Relaxed structures from a DFT study of an O vacancy near the interface of amorphous Al2O3 on amorphous SiO2

They can include metastable forms and reference structures, such as a clean host or a free molecule. Learned potentials proposed many of the starting structures, and made any amorphous part.

A periodic cell (Al52O147Si35), relaxed in HSE06:
234
Lattice="11 0 0 0 11 0 0 0 24.3453" pbc="T T T"
Al 2.383 8.388 0.049
Al 5.342 0.984 0.102
Al 2.508 2.924 0.131
O 2.877 6.338 0.189
Si 7.128 7.424 0.266
O 4.181 8.697 0.286
O 1.058 1.962 0.378
Si 8.893 5.152 0.42
O 4.078 2.161 0.499
Al 5.996 4.831 0.586
O 2.376 10.274 0.609
Al 0.889 0.218 0.759
Al 10.518 2.804 0.854
O 7.642 4.354 1.144
O 9.45 1.531 1.195
O 6.062 6.551 1.184
Al 9.845 7.761 1.242
O 8.091 8.302 1.274
O 9.561 6.033 1.641
Al 3.842 9.985 1.592
O 5.136 0.177 1.712
O 1.878 7.98 1.702
O 2.644 3.713 1.759
Al 2.393 6.296 1.932
O 5.433 4.11 2.071
Al 4.172 2.946 2.17
O 10.921 3.545 2.402
O 0.625 10.856 2.507
Al 8.501 1.264 2.573
O 10.525 8.521 2.607
Al 7.403 9.092 2.842
O 7.486 10.835 2.784
Al 5.431 6.771 2.924
O 5.793 8.46 2.947
Al 1.266 9.181 2.875
Al 7.125 4.107 2.997
Al 10.319 5.141 2.997
O 1.192 5.531 2.954
O 7.076 2.267 3.091
Al 5.917 0.854 3.245
Al 1.521 3.684 3.189
O 3.688 6.425 3.186
O 3.079 9.856 3.17
O 4.405 1.981 3.616
O 8.752 4.384 3.684
Al 0.316 0.869 3.919
O 1.645 2 3.895
O 6.358 5.605 3.93
O 9.595 1.353 3.971
O 8.385 8.386 4.091
O 10.162 6.261 4.33
Al 10.195 7.989 4.338
O 2.767 4.064 4.429
O 0.979 8.546 4.519
Al 3.858 10.279 4.68
O 5.54 10.834 4.675
Al 3.023 5.75 4.784
Al 3.147 2.333 4.984
Al 9.124 5.182 5.347
Al 9.405 2.371 5.41
O 10.857 3.33 5.41
O 0.239 10.89 5.452
O 2.981 0.527 5.59
O 3.555 8.8 5.619
O 4.397 5.712 5.828
Al 6.213 5.934 5.761
Al 7.886 8.208 5.802
O 7.993 6.382 6.009
Al 1.871 8.323 5.975
O 8.364 3.64 6.056
O 1.986 6.584 6.138
O 7.967 10.034 6.106
Al 6.496 0.025 6.223
O 6.1 7.725 6.156
O 9.828 8.34 6.185
Al 9.685 10.424 6.436
Al 1.585 0.145 6.583
O 6.556 1.66 6.609
O 9.494 1.23 6.733
O 3.511 2.957 6.683
O 10.279 5.475 6.738
Al 4.725 8.518 6.889
Al 10.966 3.923 7.027
O 6.086 4.583 7.012
Al 7.102 3.162 7.153
Al 4.325 4.543 7.268
O 5.593 9.989 7.259
O 1.683 9.51 7.351
Al 9.797 6.902 7.627
O 1.26 1.449 7.699
O 1.532 4.228 7.686
Al 1.819 5.94 7.864
Al 2.504 2.804 8.246
O 10.104 10.477 8.179
Al 10.5 1.306 8.327
O 3.525 5.86 8.339
O 10.114 3.101 8.372
O 0.435 6.955 8.481
O 8.744 8.114 8.521
O 3.987 8.739 8.519
O 8.705 5.7 8.774
O 7.353 3.301 8.953
O 4.248 3.609 8.97
Al 2.422 9.379 9.015
Al 5.695 9.597 9.002
Al 8.916 9.709 9.219
Al 8.973 4.045 9.343
O 7.305 10.382 9.32
Al 7.741 7.003 9.44
O 6.212 7.912 9.636
O 5.04 0.1 9.72
Al 5.824 3.645 9.832
O 1.921 2.719 9.937
O 2.415 10.852 9.967
Al 3.705 5.322 10.124
O 10.821 1.018 10.168
O 1.73 5.45 10.177
Al 0.645 6.876 10.267
O 1.874 8.205 10.301
O 5.606 5.283 10.395
Al 6.653 0.629 10.515
Al 1.567 1.23 10.809
O 9.503 9.853 10.83
O 8.281 1.205 10.917
O 9.783 4.151 10.885
O 5.908 2.389 11.094
O 3.986 6.858 11.103
Al 4.009 10.818 11.111
Si 9.64 0.399 11.195
O 7.762 6.753 11.172
Al 5.836 6.959 11.228
O 10.297 7.253 11.243
Al 1.51 3.95 11.276
Si 2.918 7.97 11.605
O 3.32 4.144 11.669
O 3.676 9.307 11.862
O 5.793 10.906 11.943
O 3.067 0.963 12.073
O 0.929 2.353 12.184
O 7.588 3.956 12.203
Si 9.024 7.055 12.204
Si 9.166 4.263 12.377
Si 6.436 2.938 12.585
O 0.919 4.933 12.625
O 10.186 0.596 12.702
O 1.988 7.362 12.754
O 5.959 7.732 12.803
O 9.249 5.709 13.063
Si 10.775 1.985 13.301
O 5.317 3.848 13.315
Si 3.715 4.022 13.261
O 8.508 8.158 13.269
O 9.709 3.16 13.387
Si 6.083 0.231 13.501
O 6.857 1.671 13.5
Si 1.668 5.973 13.566
Si 3.237 1.109 13.702
Si 6.984 8.37 13.858
O 3.113 2.695 13.988
O 3.109 5.316 14.021
O 6.863 9.992 14.125
O 4.65 0.508 14.187
O 2.139 0.225 14.471
O 0.143 1.736 14.841
O 0.752 6.411 14.796
O 6.749 7.737 15.338
Si 1.066 0.662 15.602
Si 0.08 6.539 16.236
O 0.269 10.4 16.161
O 10.408 8.001 16.439
O 9.941 5.412 16.483
O 1.821 1.386 16.805
Si 6.847 7.85 16.946
O 1.247 6.353 17.328
O 7.142 9.433 17.306
Si 10.724 9.353 17.259
O 7.895 6.722 17.427
O 8.2 1.198 17.595
O 1.781 3.819 17.678
Si 8.907 5.521 17.731
O 5.543 7.32 17.747
O 8.244 4.024 17.929
Si 1.901 2.287 18.116
O 3.291 8.374 18.052
O 9.481 9.985 18.052
Si 8.005 10.605 18.071
Si 1.907 5.288 18.324
O 0.754 9.006 18.433
O 3.46 5.728 18.482
Si 8.047 2.535 18.57
Si 4.228 7.17 18.648
O 3.335 2.05 18.828
O 9.739 6.098 19.005
Si 2.218 9.057 19.042
O 0.78 1.808 19.206
O 6.554 2.306 19.195
O 2.591 10.59 19.263
O 7.307 10.787 19.534
O 1.087 5.24 19.728
O 9.072 2.445 19.843
Si 3.347 0.844 19.906
Si 6.352 0.972 20.115
O 4.847 0.427 20.176
Si 10.651 5.754 20.296
O 2.323 8.219 20.427
Si 0.829 1.462 20.804
Si 3.707 7.508 20.953
O 9.692 4.721 21.075
O 2.419 1.307 21.178
Si 9.578 3.149 21.225
O 0.014 0.16 21.272
O 10.975 6.837 21.41
O 6.634 1.348 21.63
O 0.08 2.653 21.588
O 3.413 6.216 21.894
O 4.472 8.575 21.923
O 9.96 9.015 22.087
O 8.557 2.841 22.432
Si 10.141 10.55 22.51
Si 0.011 7.898 22.612
O 8.698 0.243 22.688
Si 7.717 1.509 22.798
O 1.52 8.357 22.938
O 2.515 4.079 23.233
Si 3.444 5.383 23.28
Si 5.069 9.139 23.288
O 5.089 10.715 23.328
O 6.495 8.401 23.538
O 4.972 4.93 23.594
O 7.995 6.234 23.896
O 10.856 10.56 23.936
O 10.457 7.411 24.049
O 6.877 1.698 24.158
O 9.994 4.165 24.23

A periodic cell (Al52O148Si35), relaxed in r2SCAN:
235
Lattice="11 0 0 0 11 0 0 0 24.3453" pbc="T T T"
O 2.906 6.276 0.138
Al 2.434 8.168 0.099
Al 5.284 1.011 0.204
Al 2.524 3.013 0.193
Si 7.149 7.379 0.224
Si 8.944 5.113 0.416
O 4.244 8.58 0.357
O 1.148 1.964 0.506
Al 6.032 4.757 0.584
O 4.023 2.186 0.67
O 2.422 10.107 0.686
Al 1.027 0.176 0.764
Al 10.591 2.794 0.922
O 9.443 1.573 1.182
O 7.694 4.32 1.161
O 6.097 6.497 1.152
Al 9.858 7.737 1.23
O 8.098 8.27 1.247
Al 3.927 9.851 1.648
O 2.688 4.053 1.686
O 9.595 6.006 1.652
O 1.854 7.728 1.735
O 5.13 0.138 1.772
Al 2.415 5.96 1.939
O 5.478 4.1 2.11
Al 4.076 3.105 2.302
O 10.972 3.583 2.464
O 0.691 10.775 2.491
Al 8.518 1.25 2.557
O 10.518 8.528 2.586
Al 1.322 9.051 2.825
Al 7.389 9.09 2.798
O 7.5 10.831 2.755
Al 5.44 6.739 2.875
O 5.767 8.454 2.882
Al 7.155 4.09 3.008
Al 10.33 5.173 3.037
O 7.116 2.255 3.144
Al 5.917 0.867 3.25
O 3.732 6.324 3.152
O 3.107 9.728 3.198
O 1.246 5.494 3.314
O 4.429 1.995 3.638
Al 1.233 3.622 3.751
O 8.794 4.301 3.751
Al 0.356 0.724 3.905
O 9.676 1.344 3.922
O 6.431 5.633 3.918
O 1.648 1.894 4.005
O 8.357 8.444 4.092
O 10.034 6.335 4.292
Al 10.178 8.052 4.324
O 2.839 3.954 4.465
O 0.978 8.51 4.504
Al 2.958 5.714 4.721
Al 3.889 10.197 4.688
O 5.555 10.816 4.669
Al 3.24 2.242 5.03
Al 9.462 2.48 5.263
O 10.989 3.475 5.254
Al 9.078 5.274 5.36
O 0.272 10.821 5.456
O 3.046 0.458 5.621
Al 6.184 5.972 5.734
O 3.545 8.757 5.658
O 4.376 5.679 5.768
Al 7.873 8.259 5.806
O 7.964 6.436 6.049
Al 1.85 8.289 5.977
O 8.496 3.693 6.122
O 1.979 6.555 6.14
O 6.073 7.764 6.133
O 7.979 10.09 6.118
Al 6.493 0.055 6.215
O 9.827 8.371 6.176
Al 9.693 10.505 6.407
Al 1.618 0.112 6.587
O 9.62 1.344 6.617
O 6.609 1.7 6.564
O 3.585 2.902 6.712
O 10.312 5.537 6.686
Al 4.717 8.525 6.931
Al 0 3.991 6.97
O 6.118 4.597 6.969
Al 7.161 3.195 7.133
Al 4.354 4.546 7.231
O 5.591 10.017 7.258
O 1.675 9.488 7.371
O 1.586 4.231 7.623
Al 9.837 6.965 7.6
O 1.3 1.455 7.668
Al 1.873 5.946 7.873
Al 2.542 2.799 8.233
O 10.075 10.576 8.15
Al 10.542 1.371 8.29
O 10.181 3.167 8.337
O 3.594 5.902 8.309
O 0.476 6.984 8.45
O 8.775 8.166 8.51
O 4.003 8.783 8.562
O 8.745 5.739 8.737
O 7.397 3.329 8.936
O 4.28 3.654 8.972
Al 2.422 9.395 9.03
Al 5.703 9.652 9.005
Al 8.925 9.765 9.203
Al 9.018 4.09 9.316
O 7.313 10.438 9.314
Al 7.763 7.037 9.399
O 6.235 7.955 9.613
O 5.048 0.168 9.711
Al 5.867 3.683 9.816
O 1.948 2.741 9.917
O 2.418 10.877 9.971
O 10.842 1.086 10.146
Al 3.76 5.35 10.101
O 1.779 5.465 10.096
Al 0.69 6.891 10.228
O 1.903 8.218 10.318
O 5.654 5.323 10.379
Al 6.668 0.691 10.509
Al 1.583 1.264 10.81
O 9.54 9.912 10.803
O 8.299 1.266 10.911
O 9.803 4.184 10.87
O 5.93 2.444 11.093
O 7.798 6.778 11.13
O 4.018 6.877 11.119
Al 4.028 10.857 11.107
Si 9.664 0.459 11.175
Al 1.535 3.985 11.241
Al 5.878 7.001 11.216
O 10.337 7.286 11.17
Si 2.952 7.997 11.624
O 3.333 4.178 11.663
O 3.717 9.338 11.857
O 5.818 10.953 11.934
O 3.08 0.993 12.074
Si 9.074 7.108 12.136
O 0.957 2.409 12.178
O 7.609 4.016 12.217
Si 9.192 4.321 12.369
O 0.917 5.021 12.539
Si 6.449 3.001 12.589
O 10.21 0.653 12.685
O 2.025 7.419 12.795
O 6.038 7.8 12.78
O 9.278 5.782 13.034
O 8.609 8.288 13.132
Si 10.801 2.038 13.299
O 5.321 3.909 13.314
Si 3.713 4.053 13.262
O 9.749 3.23 13.39
Si 6.109 0.279 13.494
O 6.868 1.729 13.501
Si 1.643 6.014 13.555
Si 3.251 1.128 13.708
Si 7.112 8.448 13.788
O 3.129 2.716 13.993
O 3.066 5.327 14.031
O 6.921 10.053 14.111
O 4.67 0.526 14.184
O 2.149 0.238 14.471
O 0.166 1.768 14.839
O 0.667 6.409 14.761
O 7.075 7.755 15.248
Si 1.066 0.668 15.602
Si 10.974 6.55 16.198
O 0.245 10.411 16.15
O 10.339 8.028 16.418
O 9.792 5.464 16.451
O 1.821 1.359 16.826
Si 6.872 7.869 16.841
O 5.391 7.321 17.201
O 1.131 6.329 17.293
O 7.087 9.446 17.298
Si 10.685 9.368 17.254
O 8.153 1.217 17.633
O 7.792 6.755 17.573
O 1.727 3.796 17.664
Si 8.833 5.541 17.768
O 3.209 8.373 17.909
O 8.18 4.038 17.971
O 9.44 10 18.045
Si 1.866 2.273 18.135
Si 7.957 10.611 18.083
Si 1.86 5.286 18.264
O 3.416 5.741 18.281
Si 4.224 7.159 18.273
O 0.712 9.002 18.434
Si 8 2.548 18.623
O 3.291 2.036 18.871
O 9.739 6.068 19.01
Si 2.204 9.019 18.993
O 0.728 1.802 19.213
O 6.516 2.302 19.267
O 2.604 10.541 19.256
O 7.265 10.772 19.553
O 1.113 5.26 19.714
O 4.752 7.319 19.814
Si 3.31 0.81 19.935
O 9.038 2.473 19.89
Si 6.325 0.954 20.174
O 4.812 0.427 20.25
Si 10.672 5.76 20.299
O 2.358 8.127 20.341
Si 0.767 1.431 20.809
Si 3.703 7.539 21.041
O 9.744 4.73 21.127
O 10.914 0.13 21.215
O 2.35 1.238 21.194
Si 9.556 3.162 21.28
O 10.985 6.89 21.373
O 0.042 2.608 21.643
O 6.639 1.297 21.69
O 3.453 6.182 21.873
O 4.337 8.641 22.035
O 9.951 9.019 22.193
O 8.507 2.883 22.479
Si 10.137 10.574 22.545
Si 0.039 7.892 22.63
O 8.704 0.277 22.808
Si 7.694 1.531 22.874
O 1.561 8.308 22.968
O 2.558 4.016 23.165
Si 3.49 5.322 23.241
Si 5.064 9.126 23.361
O 6.5 8.353 23.493
O 5.086 10.702 23.451
O 5.013 4.856 23.581
O 8.046 6.189 23.88
O 10.966 10.653 23.902
O 10.491 7.349 24.053
O 6.811 1.753 24.213
O 10.081 4.142 24.259

A periodic cell (Al104O295Si70, charge +2), relaxed in HSE06:
469
Lattice="11 11 0 -11 11 0 0 0 24.3453" pbc="T T T"
O 2.744 6.333 0.143
Al 2.423 19.338 0.051
Si -3.822 7.393 0.242
Si 7.082 7.357 0.234
Al 5.339 11.912 0.212
Al -5.724 12.024 0.224
Al 2.515 13.827 0.188
O 2.908 17.259 0.202
Al 2.574 3.001 0.254
Al 2.119 8.151 0.304
Si -2.028 5.118 0.44
O -6.772 8.612 0.364
O 3.98 8.745 0.429
O 1.069 12.89 0.443
Si -2.163 16.085 0.409
O 1.171 1.98 0.55
O -8.553 10.206 0.624
O 4.08 13.076 0.618
Al -5.1 15.735 0.636
Al 6.024 15.763 0.591
Al -9.991 11.208 0.765
O -6.932 13.231 0.75
O 1.576 9.739 0.856
Al 0.495 11.18 0.856
Al -0.447 13.755 0.874
Al -0.373 2.816 0.959
O -4.872 6.493 1.147
O -3.423 15.302 1.13
O -1.501 1.58 1.225
O -3.299 4.364 1.156
O 6.057 6.484 1.191
O 8.059 8.265 1.22
Al -1.17 18.69 1.227
Al -1.103 7.769 1.252
O -2.865 8.272 1.25
O -1.37 12.34 1.254
O -1.279 6.025 1.608
Al -7.101 9.897 1.645
O -1.485 16.971 1.626
O 2.691 4.114 1.668
O 1.856 18.901 1.678
O -5.851 11.113 1.76
O 5.267 11.064 1.796
O 2.657 14.721 1.775
O 1.756 7.571 1.94
Al 2.399 17.219 1.927
Al 2.399 5.924 2.018
Al 4.434 9.513 2.003
O 5.483 15.064 2.088
Al 4.171 13.948 2.233
O -5.586 15.153 2.212
O -0.084 14.511 2.418
O 0.026 3.626 2.487
O -10.328 10.776 2.491
Al -7.01 14.204 2.544
O -0.532 8.639 2.574
Al -2.445 12.209 2.606
Al 8.559 12.257 2.587
O -0.516 19.485 2.594
Al 1.288 9.221 2.686
O 0.562 10.943 2.652
O 5.735 8.475 2.757
Al -3.584 9.082 2.821
Al 7.454 9.087 2.788
O -3.49 10.812 2.75
O 7.575 10.817 2.836
Al -5.549 6.742 2.885
Al 5.454 6.66 2.909
O -5.194 8.432 2.885
Al 1.28 20.088 2.86
Al -3.835 4.103 3.016
O -3.885 13.234 3.045
Al -3.863 15.064 3.013
Al -0.698 16.106 2.996
O 1.174 16.504 2.963
Al -0.635 5.197 3.063
O 3.165 9.798 3.145
O 7.148 13.262 3.138
O 3.755 6.335 3.166
O -7.91 9.763 3.199
Al -5.066 11.835 3.236
Al 1.527 14.675 3.209
O 3.71 17.393 3.166
Al 5.961 11.875 3.304
O 1.335 5.424 3.507
O -2.193 4.383 3.713
O -6.535 12.906 3.67
O 4.451 12.972 3.66
O -2.248 15.347 3.691
Al 1.245 3.584 3.821
Al 0.37 0.706 3.934
O -1.288 1.363 3.946
O -4.595 5.607 3.916
O 1.67 13.027 3.95
Al 0.305 11.929 4.036
O -1.442 12.355 4.047
O -4.568 16.641 3.966
O 1.664 1.867 4.058
O 8.31 8.316 4.068
O -2.627 8.44 4.11
O 3.025 3.855 4.264
O -0.917 6.386 4.283
Al -0.787 8.121 4.314
O -0.88 17.238 4.312
Al -0.823 18.957 4.329
O 2.815 15.07 4.415
O 0.976 8.655 4.459
O 0.977 19.469 4.5
Al 2.943 5.679 4.695
Al -7.085 10.178 4.688
Al 3.815 10.32 4.699
O -5.414 10.767 4.663
O 5.541 10.794 4.672
Al 3.055 16.751 4.788
Al 3.157 13.347 5.013
Al -7.703 13.168 5.058
Al -1.494 2.429 5.332
O 0.02 3.45 5.294
Al -1.885 5.291 5.342
Al -1.918 16.184 5.352
O -10.706 10.785 5.464
Al -1.632 13.354 5.486
O -0.138 14.241 5.46
O -7.439 8.729 5.644
O 3.552 8.83 5.615
O 0.214 10.944 5.552
O 2.969 11.546 5.624
O -7.928 11.419 5.652
O 4.342 5.634 5.768
Al -4.779 5.96 5.754
Al -3.113 8.248 5.814
Al 7.879 8.203 5.809
O 4.43 16.706 5.823
Al -4.824 16.939 5.775
Al 1.856 8.342 5.906
O -3.014 6.423 6.035
Al 1.861 19.283 5.977
O -2.469 3.682 6.095
O 1.991 6.603 6.1
O 6.064 7.734 6.12
O 7.993 10.044 6.074
O -2.665 14.652 6.069
O -3.021 17.392 6.058
O 2.001 17.546 6.129
O -1.179 19.34 6.143
O -4.9 7.746 6.15
O -1.156 8.378 6.195
O -3.029 10.051 6.158
Al -4.507 11.027 6.231
Al 6.524 11.025 6.208
Al 9.711 10.428 6.412
Al -1.317 10.445 6.502
O 6.678 12.676 6.509
Al -9.368 11.093 6.609
Al 1.585 11.144 6.639
O 9.636 12.28 6.642
O -4.495 12.682 6.563
O -0.672 5.542 6.677
O -7.481 13.926 6.695
O 3.543 13.957 6.695
O -0.716 16.456 6.703
O -1.575 12.24 6.83
Al -6.268 8.505 6.93
Al 4.715 8.553 6.884
Al -0.023 3.988 7.008
Al -0.02 14.916 7.04
O -4.933 15.604 7.029
O 6.139 15.559 6.954
Al 7.192 14.172 7.119
Al -3.931 14.165 7.157
Al 4.309 4.545 7.255
O 1.694 9.492 7.35
O -5.411 9.995 7.272
O 5.619 10.006 7.254
Al 4.375 15.531 7.262
O -9.305 9.464 7.374
O 1.564 4.248 7.639
Al -1.151 6.959 7.612
Al -1.2 17.871 7.611
O 1.3 1.437 7.68
O 1.273 12.457 7.743
O 1.555 15.218 7.68
Al 1.859 5.975 7.803
Al 1.862 16.92 7.862
O -0.859 10.485 8.231
O 10.081 10.517 8.151
Al -0.455 1.323 8.302
Al 2.514 2.805 8.255
O -0.838 3.128 8.34
O 3.545 5.882 8.324
Al 2.524 13.805 8.254
O 3.577 16.861 8.319
Al -0.494 12.323 8.371
O -0.868 14.122 8.4
O 0.459 17.936 8.442
O 0.483 6.96 8.46
O -2.207 8.133 8.541
O 4.005 8.765 8.522
O -2.247 19.117 8.48
O -6.987 8.743 8.558
O -2.246 5.707 8.736
O -2.288 16.696 8.746
O 7.397 14.304 8.925
Al -8.556 9.367 9.037
Al 2.426 9.375 9.014
Al -5.281 9.614 9.015
Al 5.703 9.605 8.998
O -3.665 14.295 8.952
O -6.769 14.62 8.976
O 4.293 14.615 8.966
Al 8.922 9.71 9.194
Al -1.99 4.059 9.329
Al -2.056 9.721 9.265
O -3.673 10.391 9.347
O 7.312 10.383 9.315
Al -2.041 15.046 9.343
Al -3.225 7 9.41
Al -3.256 18.003 9.395
O -4.754 7.912 9.613
O 6.219 7.911 9.609
O -5.938 11.125 9.727
O 5.053 11.113 9.716
Al -5.188 14.644 9.842
Al 5.869 14.65 9.819
O 1.92 2.72 9.935
O 1.962 13.724 9.949
O 2.423 10.847 9.974
O -8.573 10.854 9.968
O -0.162 1.035 10.143
Al 3.709 5.334 10.119
Al 3.751 16.327 10.112
O 1.782 16.444 10.133
O 1.763 5.439 10.182
Al 0.691 6.865 10.237
O -0.165 12.047 10.205
Al 0.69 17.859 10.22
O 1.903 8.198 10.311
O 1.903 19.187 10.309
O -5.394 16.285 10.392
O 5.648 16.29 10.374
Al -4.33 11.647 10.533
Al 6.665 11.638 10.51
O 9.537 9.862 10.789
Al -9.423 12.229 10.811
Al 1.586 12.239 10.819
O -1.202 4.151 10.879
O -1.478 9.884 10.876
O -2.708 12.234 10.935
O 8.295 12.213 10.891
O -1.277 15.161 10.898
O -3.197 6.74 11.138
O 4.006 6.862 11.12
Al -6.973 10.827 11.113
Al 4.017 10.819 11.102
O -5.08 13.417 11.126
O 5.935 13.409 11.092
O -3.219 17.742 11.123
O 4.022 17.852 11.113
O -0.676 18.244 11.147
Al -5.122 6.965 11.208
Al 5.86 6.961 11.204
O -0.659 7.249 11.193
Si -1.349 11.432 11.23
Si 9.655 11.406 11.161
Al 1.52 3.946 11.279
Al 1.555 14.961 11.268
Si 2.938 7.975 11.62
Si 2.95 18.964 11.615
O 3.318 4.14 11.699
O 3.346 15.161 11.681
O -7.293 9.306 11.849
O 3.692 9.315 11.88
O 5.81 10.918 11.938
O -5.199 10.924 11.953
O -7.932 11.955 12.082
O 3.09 11.973 12.066
Si -1.934 18.076 12.114
O 0.935 2.353 12.185
O -3.397 3.982 12.214
Si -1.928 7.066 12.151
O 0.959 13.383 12.195
O -3.426 14.996 12.306
Si -1.816 4.281 12.374
Si -1.844 15.304 12.402
O 0.914 4.939 12.618
Si -4.572 13.958 12.628
Si 6.444 13.969 12.587
O 0.92 15.982 12.564
O 10.184 11.601 12.674
O -0.814 11.654 12.737
O 2.021 7.365 12.787
O -4.97 7.757 12.773
O 6.026 7.77 12.766
O 2.028 18.382 12.785
O -1.72 5.737 13.043
O -1.739 16.774 13.042
O -2.398 19.275 13.092
O -2.407 8.226 13.165
Si -0.23 1.982 13.289
Si 3.695 4.003 13.29
Si -0.201 13.041 13.313
O 5.327 14.878 13.323
Si 3.722 15.032 13.277
O -1.272 3.178 13.388
O -1.247 14.231 13.419
O -5.706 14.848 13.365
Si -4.913 11.237 13.513
Si 6.099 11.253 13.49
O -4.153 12.682 13.532
O 6.858 12.697 13.501
Si 1.657 5.971 13.564
Si 1.649 16.988 13.558
Si 7.112 8.434 13.736
Si -7.768 12.085 13.714
Si 3.257 12.105 13.693
Si -3.914 8.402 13.79
O -7.904 13.671 14.013
O 3.143 13.687 13.995
O 3.067 16.299 14.048
O 3.078 5.294 14.071
O -4.103 10.005 14.117
O 6.907 10.021 14.107
O -6.353 11.485 14.2
O 4.663 11.489 14.189
O 2.145 11.21 14.438
O -8.87 11.195 14.476
O 0.115 1.698 14.832
O 0.724 6.406 14.797
O 0.671 17.408 14.757
O 0.186 12.78 14.853
O 7.087 7.727 15.205
O -3.985 7.717 15.256
Si -9.953 11.635 15.593
Si 1.088 11.667 15.571
O 0.264 10.416 16.14
Si -0.002 6.547 16.203
Si -0.04 17.542 16.178
O 0.264 21.388 16.209
O -0.625 8.019 16.427
O -1.238 16.47 16.424
O -0.686 19.014 16.416
O -1.151 5.447 16.493
Si -4.161 7.839 16.845
Si 6.938 7.873 16.778
O 1.893 12.331 16.782
O -9.201 12.393 16.782
O 5.388 7.312 17.116
Si -0.334 9.392 17.221
O 1.187 6.343 17.307
O -5.612 7.271 17.267
O -3.938 9.413 17.301
O 7.076 9.422 17.278
O 1.099 17.31 17.284
Si -0.322 20.333 17.277
O -3.194 6.741 17.549
O -2.89 12.19 17.549
O 8.153 12.2 17.634
O 1.686 14.78 17.632
O -3.265 17.724 17.563
O 1.788 3.801 17.691
Si 3.983 7.121 17.698
O 3.147 8.436 17.725
Si -2.195 16.512 17.732
Si -2.174 5.526 17.759
O -2.879 15.023 17.883
O -2.812 4.024 17.954
O -7.798 8.334 17.955
O -1.584 9.998 18.004
Si -3.073 10.602 18.041
Si 1.875 2.246 18.113
O 9.415 9.967 18.051
Si 7.947 10.602 18.075
Si 1.858 13.26 18.077
Si 1.824 16.264 18.248
Si 1.812 5.263 18.304
O 3.416 5.8 18.332
Si -6.797 7.109 18.318
O 3.38 16.703 18.289
O 0.699 9.045 18.423
Si -3.059 13.528 18.521
O 0.68 19.924 18.461
Si 7.999 13.538 18.61
O -7.703 12.991 18.831
Si 2.194 9.06 18.912
O 3.256 13.06 18.876
O -1.28 6.052 19.025
Si -8.825 8.974 19.015
O -1.324 17.028 18.998
O 0.7 12.725 19.098
O -4.551 13.282 19.139
O 0.735 1.811 19.192
O -8.482 10.518 19.233
O 2.733 10.508 19.178
O 6.52 13.301 19.257
O -3.726 10.799 19.524
O 7.192 10.75 19.511
O 1.086 5.252 19.739
O 1.061 16.233 19.688
O -2.024 13.471 19.788
O -1.962 2.473 19.875
O -6.284 7.236 19.865
Si -7.708 11.756 19.885
Si 3.294 11.83 19.917
O -6.207 11.324 20.122
Si -4.735 11.956 20.077
O 2.434 8.061 20.167
Si 6.315 11.962 20.168
Si -0.378 5.715 20.309
O 4.786 11.499 20.299
Si -0.374 16.728 20.28
O 2.354 19.116 20.379
Si 0.674 12.354 20.685
Si 0.786 1.425 20.785
O -0.244 11.067 21.001
Si -7.322 7.496 21.09
O 2.237 12.118 21.125
O -1.291 15.685 21.099
O -0.074 0.136 21.203
O -1.288 4.708 21.153
O -8.632 12.227 21.154
Si -1.495 14.117 21.188
Si -1.442 3.125 21.275
O -0.001 6.836 21.401
O -0.062 17.844 21.371
O -0.016 13.535 21.524
O 0.063 2.617 21.598
O -4.528 12.41 21.587
Si 2.869 7.747 21.672
O 6.68 12.269 21.673
O 3.196 6.201 21.918
O 3.395 17.157 21.942
O -6.665 8.6 22.073
O 4.144 8.619 22.097
O -1.103 8.98 22.103
O -1.032 20.008 22.165
Si -1.025 10.588 22.358
O -2.516 13.792 22.388
O -2.46 2.827 22.485
Si 10.166 10.555 22.528
Si -0.017 7.916 22.57
O -2.512 11.173 22.56
Si 0.014 18.856 22.618
O 1.667 8.255 22.721
Si -3.425 12.499 22.742
O 8.723 11.224 22.795
Si 7.723 12.476 22.868
O 1.533 19.287 22.945
O 2.501 3.991 23.212
Si 3.354 5.335 23.3
O 2.563 14.967 23.268
Si 3.466 16.292 23.307
Si -5.924 9.136 23.374
Si 4.886 9.13 23.427
O -5.907 10.711 23.447
O 5.04 10.689 23.402
O -4.492 8.357 23.52
O 4.896 4.957 23.628
O 6.286 8.308 23.583
O 5.008 15.853 23.596
O -0.191 10.804 23.665
O -2.825 6.27 23.902
O -3.024 17.195 23.867
O -0.01 21.655 23.884
O -0.539 18.34 24.045
O -0.199 7.585 24.127
O -4.194 12.722 24.139
O 6.858 12.659 24.215
O -1.079 15.062 24.247
O -0.916 4.132 24.271
